Relaxed point defects in In3GaAs4 (P-43m)

Each is one defect in a periodic cell, named by the atoms that it adds and removes. Nearby atoms may have rearranged, and its site needn't be the most stable one. Unless it was free, the lattice is the bulk crystal's, which may come from another functional.

One interstitial Ga atom (As32Ga9In24), relaxed in r2SCAN+rVV10 with the lattice free:
65
Lattice="12.0067 0 0 0 12.0067 0 0 0 12.0067" pbc="T T T"
As 1.41 1.403 1.378
As 7.469 1.426 1.401
As 4.612 4.605 1.378
As 10.559 4.581 1.401
As 1.433 7.462 1.401
As 7.46 7.453 1.415
As 4.588 10.552 1.401
As 10.568 10.561 1.415
Ga 3.011 3.004 2.979
In 6.1 3.004 2.979
In 11.928 3.004 2.979
In 9.014 6.02 2.979
In 3.011 6.093 2.979
In 6.027 9.007 2.979
In 12.001 9.007 2.979
In 3.011 11.921 2.979
In 9.014 11.995 2.979
As 10.568 7.453 4.543
As 7.46 10.561 4.543
As 4.612 1.403 4.58
As 10.559 1.426 4.557
As 1.41 4.605 4.58
As 7.469 4.581 4.557
As 4.588 7.462 4.557
As 1.433 10.552 4.557
In 9.014 3.004 5.995
Ga 6.018 6.011 5.986
Ga 11.969 6.052 6.027
In 3.011 9.007 5.995
In 9.014 9.007 5.983
Ga 0.003 12.003 5.986
Ga 6.059 11.963 6.027
In 3.011 3.004 6.068
As 1.433 1.426 7.437
As 7.46 1.44 7.428
As 4.588 4.581 7.437
As 10.568 4.567 7.428
As 7.453 7.446 7.421
As 1.447 7.453 7.428
As 4.574 10.561 7.428
As 10.575 10.568 7.421
In 9.014 0 8.982
In 6.027 3.004 8.982
In 12.001 3.004 8.982
In 3.011 6.02 8.982
In 9.014 6.008 8.982
In 0.006 9.007 8.982
In 6.015 9.007 8.982
In 3.011 11.995 8.982
As 4.588 1.426 10.528
As 10.568 1.44 10.537
As 1.433 4.581 10.528
As 7.46 4.567 10.537
As 10.575 7.446 10.543
As 4.574 7.453 10.537
As 1.447 10.561 10.537
As 7.453 10.568 10.543
In 3.011 3.004 11.896
Ga 6.059 6.052 11.938
Ga 11.969 11.963 11.938
In 9.014 3.004 11.97
Ga 0.003 6.011 11.978
In 3.011 9.007 11.97
In 9.014 9.007 11.981
Ga 6.018 12.003 11.978
